Relaxed structures from a DFT study of the N vacancy at the threading edge (a-type) dislocation in GaN (P63mc)

They can include metastable forms and reference structures, such as a clean host or a free molecule. Learned potentials proposed many of the starting structures, and made any amorphous part.

The defect in the dipole's cell (Ga340N339, charge -3), relaxed in r2SCAN:
679
Lattice="27.1054 0 -0.0001 1.511 27.6512 -0.0001 0 0 10.3674" pbc="T T T"
Ga 26.247 1.758 -0.001
Ga 4.12 4.734 -0.001
Ga 22.715 7.042 0
Ga 25.903 7.153 -0.001
Ga 1.941 7.354 0
Ga 17.976 9.819 0
Ga 21.07 9.79 0.003
Ga 14.913 9.944 0
Ga 24.155 9.868 0.006
Ga 27.189 10.048 0.008
Ga 11.896 10.125 0.001
Ga 3.008 10.375 0.003
Ga 8.968 10.409 -0.001
Ga 19.519 12.577 -0.001
Ga 22.563 12.607 0.005
Ga 25.584 12.77 0.01
Ga 1.438 13.059 0.008
Ga 10.524 13.118 0.002
Ga 4.447 13.263 0.007
Ga 7.511 13.282 0.005
Ga 24.024 15.474 0.013
Ga 26.977 15.771 0.01
Ga 12.073 15.858 -0.001
Ga 2.893 15.973 0.011
Ga 9.042 16.011 0.006
Ga 5.966 16.053 0.009
Ga 22.458 18.155 0.016
Ga 25.343 18.492 0.005
Ga 1.284 18.688 0.013
Ga 10.611 18.745 0.002
Ga 4.382 18.797 0.01
Ga 7.503 18.815 0.006
Ga 23.422 21.127 0.018
Ga 26.606 21.355 0.015
Ga 2.696 21.498 0.008
Ga 9.109 21.546 0
Ga 5.903 21.563 0.004
Ga 21.057 23.614 -0.001
Ga 24.573 23.922 0.01
Ga 27.97 24.118 0.005
Ga 4.208 24.254 0.002
Ga 7.509 24.293 -0.001
Ga 26.147 26.67 0.002
Ga 2.449 26.853 0.001
N 17.977 9.825 1.946
N 21.074 9.794 1.948
N 24.164 9.873 1.95
N 14.907 9.957 1.947
N 11.878 10.143 1.946
N 3.033 10.378 1.932
N 8.942 10.415 1.929
N 5.987 10.649 1.908
N 19.523 12.577 1.935
N 22.567 12.602 1.94
N 16.5 12.71 1.938
N 25.579 12.782 1.949
N 13.504 12.911 1.943
N 1.433 13.069 1.947
N 10.529 13.131 1.941
N 4.436 13.292 1.938
N 7.524 13.311 1.937
N 21.03 15.318 1.912
N 18.041 15.44 1.921
N 24.024 15.48 1.946
N 15.072 15.678 1.935
N 12.079 15.873 1.941
N 2.886 15.988 1.95
N 9.052 16.027 1.945
N 5.967 16.065 1.948
N 19.574 18.139 1.87
N 22.493 18.128 1.936
N 16.67 18.432 1.915
N 13.668 18.615 1.936
N 10.612 18.753 1.945
N 18.562 21.122 1.876
N 15.462 21.295 1.94
N 12.298 21.446 1.947
N 19.523 1.525 1.961
N 16.2 1.581 1.96
N 22.856 1.574 1.964
N 12.828 1.741 1.959
N 26.25 1.733 1.964
N 2.56 1.917 1.966
N 9.43 1.925 1.962
N 5.998 2.092 1.971
N 17.886 4.279 1.958
N 21.163 4.268 1.959
N 24.467 4.342 1.961
N 14.596 4.37 1.958
N 0.724 4.504 1.964
N 11.254 4.534 1.961
N 4.163 4.714 1.971
N 7.827 4.729 1.97
N 19.524 7.018 1.954
N 22.729 7.041 1.956
N 16.327 7.079 1.954
N 13.127 7.213 1.955
N 25.948 7.155 1.958
N 2.087 7.369 1.956
N 9.898 7.413 1.954
N 5.21 7.799 1.957
N 6.779 7.808 1.956
N 27.206 10.06 1.95
N 26.975 15.784 1.952
N 25.373 18.501 1.951
N 1.294 18.696 1.955
N 4.386 18.8 1.954
N 7.506 18.819 1.951
N 23.522 21.185 1.967
N 26.617 21.348 1.971
N 2.699 21.488 1.961
N 9.108 21.538 1.953
N 5.905 21.553 1.958
N 21.04 23.611 1.976
N 17.509 23.862 1.952
N 24.583 23.905 1.975
N 14.129 24.058 1.952
N 27.975 24.09 1.966
N 4.208 24.23 1.963
N 10.805 24.211 1.956
N 7.509 24.272 1.96
N 19.355 26.443 1.964
N 22.718 26.449 1.968
N 15.947 26.624 1.957
N 26.15 26.641 1.966
N 2.45 26.822 1.964
N 12.558 26.812 1.958
N 5.835 26.974 1.965
N 9.183 26.97 1.963
Ga 22.155 19.973 2.448
Ga 18.064 17.272 2.546
Ga 19.92 19.955 2.477
Ga 19.157 22.873 2.549
Ga 17.855 0.654 2.585
Ga 21.193 0.658 2.588
Ga 14.481 0.813 2.585
Ga 24.587 0.825 2.593
Ga 0.889 1.007 2.593
Ga 11.091 1.001 2.588
Ga 4.31 1.178 2.589
Ga 7.684 1.177 2.587
Ga 16.224 3.428 2.588
Ga 19.522 3.371 2.589
Ga 22.828 3.419 2.591
Ga 12.891 3.58 2.587
Ga 26.181 3.569 2.592
Ga 2.48 3.756 2.596
Ga 9.506 3.767 2.592
Ga 5.997 3.969 2.595
Ga 17.911 6.12 2.591
Ga 21.133 6.108 2.592
Ga 14.692 6.212 2.59
Ga 24.368 6.18 2.593
Ga 0.522 6.336 2.593
Ga 11.455 6.371 2.589
Ga 3.813 6.53 2.595
Ga 8.179 6.547 2.593
Ga 16.404 8.918 2.594
Ga 19.519 8.855 2.594
Ga 22.645 8.877 2.597
Ga 25.749 8.989 2.6
Ga 13.326 9.054 2.595
Ga 1.694 9.189 2.602
Ga 10.293 9.24 2.598
Ga 4.608 9.551 2.596
Ga 7.377 9.565 2.594
Ga 21.053 11.625 2.594
Ga 17.98 11.659 2.591
Ga 24.122 11.706 2.599
Ga 14.946 11.8 2.592
Ga 27.145 11.901 2.602
Ga 11.944 11.992 2.593
Ga 3.002 12.197 2.601
Ga 8.97 12.235 2.596
Ga 5.984 12.403 2.599
Ga 19.511 14.4 2.582
Ga 22.563 14.425 2.591
Ga 16.499 14.548 2.582
Ga 25.577 14.615 2.603
Ga 13.519 14.761 2.588
Ga 1.433 14.901 2.602
Ga 10.524 14.963 2.594
Ga 4.443 15.096 2.603
Ga 7.503 15.115 2.6
Ga 21.025 17.123 2.558
Ga 24.014 17.304 2.606
Ga 15.12 17.528 2.578
Ga 26.937 17.625 2.602
Ga 12.106 17.714 2.588
Ga 2.862 17.814 2.604
Ga 5.951 17.889 2.6
Ga 9.046 17.853 2.596
Ga 16.967 20.256 2.556
Ga 25.113 20.318 2.617
Ga 13.841 20.449 2.579
Ga 1.139 20.523 2.604
Ga 4.317 20.631 2.598
Ga 10.682 20.587 2.588
Ga 7.504 20.651 2.594
Ga 22.931 22.922 2.602
Ga 15.757 23.112 2.572
Ga 26.335 23.163 2.594
Ga 2.573 23.319 2.594
Ga 12.429 23.28 2.581
Ga 5.869 23.391 2.592
Ga 9.144 23.376 2.588
Ga 21.035 25.514 2.579
Ga 17.606 25.694 2.578
Ga 24.481 25.729 2.594
Ga 14.21 25.891 2.583
Ga 27.893 25.919 2.595
Ga 4.172 26.071 2.592
Ga 7.509 26.119 2.588
Ga 10.839 26.055 2.586
N 16.224 3.448 4.55
N 12.899 3.598 4.549
N 17.915 6.127 4.545
N 21.127 6.117 4.546
N 14.716 6.215 4.543
N 24.343 6.188 4.546
N 0.441 6.332 4.544
N 11.539 6.364 4.54
N 3.556 6.497 4.525
N 8.439 6.514 4.523
N 19.516 8.849 4.54
N 16.406 8.909 4.538
N 22.639 8.871 4.541
N 13.343 9.041 4.537
N 25.734 8.978 4.541
N 1.656 9.174 4.538
N 10.333 9.222 4.535
N 4.535 9.541 4.508
N 7.45 9.555 4.507
N 17.968 11.639 4.531
N 21.053 11.606 4.534
N 24.132 11.686 4.538
N 14.937 11.783 4.534
N 27.151 11.888 4.542
N 11.939 11.973 4.537
N 2.998 12.194 4.532
N 8.975 12.23 4.529
N 5.985 12.369 4.52
N 19.498 14.361 4.516
N 22.579 14.386 4.525
N 16.489 14.529 4.521
N 25.584 14.604 4.541
N 13.508 14.74 4.532
N 1.44 14.889 4.542
N 10.515 14.951 4.535
N 4.449 15.079 4.537
N 7.495 15.098 4.535
N 21.033 17.03 4.485
N 18.077 17.251 4.484
N 23.985 17.3 4.537
N 15.132 17.508 4.523
N 26.921 17.611 4.547
N 12.107 17.699 4.535
N 2.857 17.802 4.547
N 9.042 17.841 4.54
N 5.947 17.879 4.544
N 20.242 19.866 4.534
N 21.808 19.882 4.53
N 17.11 20.241 4.518
N 13.885 20.441 4.536
N 7.501 20.649 4.548
N 10.692 20.582 4.544
N 19.201 22.92 4.535
N 15.775 23.123 4.541
N 12.434 23.288 4.545
N 9.143 23.384 4.549
N 17.607 25.724 4.549
N 14.21 25.913 4.548
N 17.851 0.685 4.554
N 21.197 0.689 4.556
N 14.479 0.841 4.55
N 24.585 0.853 4.556
N 0.886 1.035 4.557
N 11.093 1.026 4.552
N 4.312 1.21 4.56
N 7.681 1.207 4.558
N 19.521 3.391 4.551
N 22.826 3.442 4.552
N 26.171 3.59 4.553
N 2.463 3.772 4.559
N 9.523 3.781 4.557
N 5.997 4.033 4.571
N 24.947 20.304 4.572
N 28.192 20.518 4.559
N 4.3 20.63 4.553
N 22.871 22.951 4.575
N 26.312 23.172 4.561
N 2.564 23.33 4.557
N 5.866 23.4 4.553
N 21.035 25.561 4.559
N 24.474 25.751 4.562
N 27.889 25.942 4.558
N 4.173 26.094 4.557
N 7.508 26.136 4.553
N 10.836 26.076 4.551
Ga 4.882 7.714 5.092
Ga 7.108 7.725 5.09
Ga 19.523 1.542 5.179
Ga 16.197 1.6 5.177
Ga 22.857 1.596 5.182
Ga 12.83 1.76 5.178
Ga 26.246 1.755 5.183
Ga 2.555 1.939 5.182
Ga 9.433 1.944 5.178
Ga 5.998 2.125 5.178
Ga 17.886 4.287 5.179
Ga 21.161 4.277 5.181
Ga 14.6 4.378 5.177
Ga 24.46 4.354 5.181
Ga 0.705 4.511 5.179
Ga 11.272 4.538 5.174
Ga 4.119 4.733 5.183
Ga 7.871 4.746 5.182
Ga 19.522 7.017 5.182
Ga 22.716 7.041 5.184
Ga 16.338 7.075 5.18
Ga 13.171 7.205 5.178
Ga 25.904 7.151 5.183
Ga 1.941 7.354 5.184
Ga 10.045 7.395 5.18
Ga 17.974 9.815 5.184
Ga 21.071 9.785 5.187
Ga 14.912 9.945 5.183
Ga 24.158 9.863 5.191
Ga 11.896 10.126 5.185
Ga 27.188 10.051 5.191
Ga 3.008 10.376 5.186
Ga 8.968 10.41 5.183
Ga 5.987 10.572 5.174
Ga 19.516 12.561 5.183
Ga 22.572 12.586 5.191
Ga 16.495 12.7 5.18
Ga 25.581 12.777 5.193
Ga 13.499 12.894 5.182
Ga 1.438 13.061 5.192
Ga 10.524 13.119 5.186
Ga 4.447 13.265 5.191
Ga 7.511 13.283 5.189
Ga 21.031 15.284 5.184
Ga 18.049 15.438 5.167
Ga 24.01 15.484 5.194
Ga 15.073 15.663 5.175
Ga 26.974 15.775 5.196
Ga 12.075 15.86 5.184
Ga 2.89 15.974 5.196
Ga 9.042 16.012 5.19
Ga 5.965 16.054 5.193
Ga 19.638 18.107 5.158
Ga 22.403 18.141 5.195
Ga 16.724 18.413 5.163
Ga 25.323 18.484 5.211
Ga 13.692 18.602 5.178
Ga 1.268 18.685 5.2
Ga 10.617 18.745 5.186
Ga 4.375 18.796 5.195
Ga 7.503 18.815 5.19
Ga 18.831 21.103 5.158
Ga 23.191 21.121 5.218
Ga 15.561 21.283 5.16
Ga 26.507 21.337 5.193
Ga 12.33 21.447 5.176
Ga 2.66 21.493 5.191
Ga 9.114 21.544 5.183
Ga 5.894 21.561 5.188
Ga 21.036 23.677 5.184
Ga 17.532 23.877 5.174
Ga 24.55 23.906 5.194
Ga 14.144 24.072 5.174
Ga 27.954 24.104 5.189
Ga 4.201 24.248 5.186
Ga 10.809 24.228 5.178
Ga 7.508 24.29 5.183
Ga 19.351 26.473 5.176
Ga 22.719 26.479 5.182
Ga 15.95 26.647 5.178
Ga 26.141 26.663 5.187
Ga 2.445 26.847 5.185
Ga 12.559 26.835 5.178
Ga 5.837 26.999 5.182
Ga 9.18 26.995 5.179
N 19.523 1.524 7.145
N 16.2 1.581 7.144
N 22.855 1.573 7.148
N 12.828 1.741 7.143
N 26.249 1.732 7.147
N 2.559 1.917 7.149
N 9.43 1.925 7.146
N 17.886 4.279 7.142
N 21.163 4.268 7.143
N 24.466 4.342 7.145
N 14.596 4.37 7.142
N 0.723 4.504 7.147
N 11.254 4.534 7.145
N 19.524 7.017 7.138
N 22.729 7.041 7.14
N 16.327 7.078 7.138
N 13.127 7.213 7.138
N 25.948 7.155 7.142
N 2.086 7.369 7.14
N 9.898 7.413 7.137
N 5.209 7.799 7.14
N 6.779 7.808 7.14
N 17.977 9.825 7.13
N 21.074 9.793 7.131
N 24.164 9.874 7.135
N 14.906 9.956 7.13
N 11.878 10.142 7.13
N 27.205 10.062 7.133
N 3.032 10.379 7.115
N 8.941 10.415 7.112
N 5.986 10.65 7.091
N 19.521 12.575 7.119
N 22.566 12.603 7.127
N 16.498 12.707 7.121
N 25.576 12.786 7.131
N 13.503 12.91 7.126
N 1.432 13.07 7.13
N 10.528 13.131 7.125
N 4.435 13.292 7.122
N 7.523 13.311 7.12
N 21.027 15.317 7.108
N 18.035 15.434 7.1
N 24.014 15.487 7.123
N 15.07 15.676 7.117
N 26.971 15.786 7.136
N 12.078 15.874 7.125
N 2.883 15.989 7.133
N 9.051 16.027 7.128
N 5.966 16.066 7.131
N 19.547 18.113 7.069
N 22.461 18.157 7.104
N 16.666 18.425 7.096
N 25.359 18.5 7.142
N 13.665 18.615 7.119
N 1.284 18.695 7.139
N 4.382 18.8 7.137
N 7.504 18.818 7.134
N 10.61 18.753 7.128
N 18.551 21.126 7.081
N 23.416 21.146 7.141
N 15.456 21.298 7.105
N 26.59 21.346 7.135
N 12.295 21.447 7.127
N 2.689 21.486 7.141
N 9.106 21.538 7.135
N 5.901 21.553 7.14
N 17.509 23.861 7.142
N 14.128 24.058 7.135
N 27.971 24.086 7.148
N 4.206 24.228 7.146
N 10.804 24.212 7.139
N 7.508 24.272 7.143
N 19.354 26.444 7.148
N 15.947 26.624 7.143
N 26.147 26.637 7.15
N 2.448 26.82 7.147
N 12.558 26.812 7.141
N 5.834 26.973 7.148
N 9.183 26.97 7.146
N 5.998 2.091 7.154
N 4.163 4.714 7.154
N 7.827 4.728 7.154
N 21.029 23.61 7.163
N 24.576 23.89 7.156
N 22.716 26.446 7.153
Ga 19.874 19.924 7.702
Ga 16.93 20.249 7.748
Ga 17.855 0.653 7.771
Ga 21.192 0.656 7.773
Ga 14.481 0.812 7.771
Ga 24.585 0.822 7.776
Ga 0.889 1.006 7.777
Ga 11.091 1.001 7.772
Ga 4.31 1.178 7.772
Ga 7.684 1.177 7.771
Ga 16.224 3.427 7.772
Ga 19.522 3.371 7.774
Ga 22.827 3.418 7.775
Ga 12.891 3.58 7.772
Ga 26.181 3.568 7.776
Ga 2.479 3.756 7.779
Ga 9.506 3.767 7.776
Ga 5.997 3.969 7.779
Ga 17.911 6.12 7.775
Ga 21.133 6.107 7.776
Ga 14.692 6.212 7.774
Ga 24.368 6.18 7.777
Ga 0.522 6.336 7.777
Ga 11.455 6.371 7.773
Ga 3.813 6.53 7.778
Ga 8.179 6.547 7.777
Ga 16.404 8.918 7.778
Ga 19.519 8.855 7.779
Ga 22.645 8.878 7.781
Ga 25.749 8.989 7.784
Ga 13.326 9.053 7.778
Ga 1.693 9.189 7.786
Ga 10.292 9.24 7.781
Ga 4.607 9.552 7.78
Ga 7.376 9.565 7.778
Ga 21.052 11.624 7.779
Ga 17.979 11.658 7.776
Ga 24.121 11.707 7.785
Ga 14.944 11.799 7.776
Ga 27.143 11.903 7.784
Ga 11.943 11.991 7.777
Ga 3.001 12.198 7.784
Ga 8.97 12.235 7.78
Ga 5.984 12.404 7.783
Ga 19.505 14.397 7.771
Ga 22.563 14.425 7.783
Ga 16.495 14.543 7.769
Ga 25.57 14.621 7.786
Ga 13.517 14.759 7.772
Ga 1.43 14.902 7.787
Ga 10.523 14.963 7.778
Ga 4.441 15.097 7.787
Ga 7.502 15.116 7.784
Ga 21.02 17.123 7.766
Ga 18.039 17.253 7.766
Ga 23.987 17.313 7.792
Ga 15.112 17.524 7.762
Ga 26.928 17.626 7.794
Ga 12.102 17.714 7.773
Ga 2.857 17.815 7.788
Ga 5.948 17.889 7.784
Ga 9.044 17.853 7.779
Ga 25.081 20.325 7.789
Ga 1.124 20.524 7.78
Ga 13.834 20.451 7.761
Ga 4.312 20.631 7.779
Ga 10.679 20.588 7.77
Ga 7.501 20.652 7.776
Ga 19.156 22.869 7.778
Ga 22.925 22.913 7.797
Ga 15.754 23.11 7.757
Ga 26.334 23.159 7.781
Ga 2.571 23.317 7.777
Ga 12.428 23.28 7.765
Ga 5.868 23.39 7.775
Ga 9.143 23.376 7.771
Ga 21.032 25.51 7.772
Ga 17.607 25.692 7.769
Ga 24.478 25.721 7.777
Ga 14.209 25.891 7.767
Ga 27.892 25.917 7.777
Ga 4.172 26.07 7.774
Ga 7.508 26.119 7.772
Ga 10.839 26.055 7.769
Ga 22.139 19.936 7.924
N 17.852 0.671 9.739
N 21.195 0.681 9.741
N 14.484 0.83 9.735
N 24.587 0.858 9.739
N 0.888 1.039 9.74
N 11.094 1.026 9.736
N 4.313 1.212 9.743
N 7.681 1.208 9.742
N 16.226 3.444 9.734
N 19.521 3.388 9.735
N 22.825 3.44 9.736
N 12.901 3.595 9.733
N 26.171 3.592 9.736
N 2.463 3.774 9.743
N 9.523 3.781 9.74
N 17.916 6.126 9.729
N 21.126 6.116 9.73
N 14.717 6.214 9.727
N 24.342 6.188 9.73
N 0.44 6.333 9.727
N 11.54 6.362 9.724
N 3.556 6.497 9.708
N 8.44 6.514 9.706
N 16.407 8.91 9.722
N 19.516 8.851 9.724
N 22.637 8.874 9.725
N 13.344 9.04 9.721
N 25.731 8.981 9.725
N 1.656 9.172 9.721
N 10.333 9.22 9.718
N 4.535 9.54 9.692
N 7.45 9.554 9.691
N 17.972 11.645 9.716
N 21.051 11.613 9.718
N 24.124 11.695 9.724
N 14.938 11.782 9.718
N 27.153 11.882 9.725
N 11.938 11.971 9.72
N 2.999 12.192 9.716
N 8.974 12.229 9.712
N 5.985 12.368 9.703
N 19.499 14.38 9.701
N 22.559 14.417 9.715
N 16.49 14.529 9.708
N 25.593 14.589 9.723
N 13.503 14.734 9.716
N 1.444 14.885 9.725
N 10.513 14.949 9.719
N 4.451 15.077 9.721
N 7.495 15.096 9.718
N 20.988 17.139 9.683
N 18.06 17.256 9.686
N 24.025 17.261 9.715
N 15.102 17.494 9.704
N 26.944 17.605 9.733
N 12.094 17.696 9.718
N 2.869 17.799 9.73
N 9.038 17.839 9.723
N 5.95 17.877 9.727
N 16.947 20.23 9.69
N 25.142 20.326 9.734
N 13.836 20.441 9.718
N 1.152 20.521 9.735
N 4.321 20.63 9.733
N 7.502 20.649 9.73
N 10.677 20.582 9.726
N 19.209 22.795 9.74
N 15.76 23.12 9.726
N 26.341 23.187 9.748
N 2.577 23.336 9.741
N 12.428 23.291 9.73
N 5.87 23.402 9.736
N 9.142 23.385 9.733
N 21.035 25.526 9.749
N 17.617 25.687 9.737
N 24.485 25.762 9.742
N 14.209 25.915 9.731
N 27.896 25.953 9.74
N 4.176 26.098 9.74
N 7.509 26.138 9.737
N 10.836 26.078 9.735
N 5.997 4.034 9.754
N 22.234 19.877 9.795
N 22.929 22.957 9.761
Ga 4.882 7.713 10.275
Ga 7.109 7.724 10.274
Ga 19.591 18.334 10.285
Ga 16.686 18.406 10.34
Ga 18.786 20.863 10.273
Ga 19.522 1.536 10.363
Ga 16.199 1.594 10.361
Ga 22.856 1.594 10.365
Ga 12.833 1.755 10.361
Ga 2.556 1.942 10.366
Ga 9.434 1.945 10.362
Ga 5.998 2.127 10.361
Ga 17.886 4.285 10.363
Ga 21.16 4.276 10.365
Ga 14.602 4.376 10.361
Ga 24.459 4.354 10.364
Ga 0.705 4.512 10.362
Ga 11.273 4.536 10.358
Ga 7.872 4.746 10.365
Ga 19.522 7.018 10.366
Ga 16.339 7.075 10.364
Ga 13.172 7.204 10.362
Ga 10.046 7.394 10.364
Ga 5.988 10.571 10.358
Ga 16.496 12.703 10.364
Ga 13.498 12.891 10.366
Ga 21.01 15.357 10.356
Ga 18.049 15.457 10.355
Ga 15.068 15.657 10.358
Ga 13.675 18.602 10.36
Ga 15.498 21.289 10.354
Ga 12.306 21.45 10.362
Ga 17.545 23.819 10.355
Ga 14.139 24.076 10.358
Ga 10.806 24.232 10.362
Ga 19.355 26.453 10.359
Ga 22.719 26.467 10.363
Ga 15.958 26.632 10.36
Ga 12.56 26.836 10.362
Ga 5.839 27.002 10.365
Ga 9.18 26.997 10.363
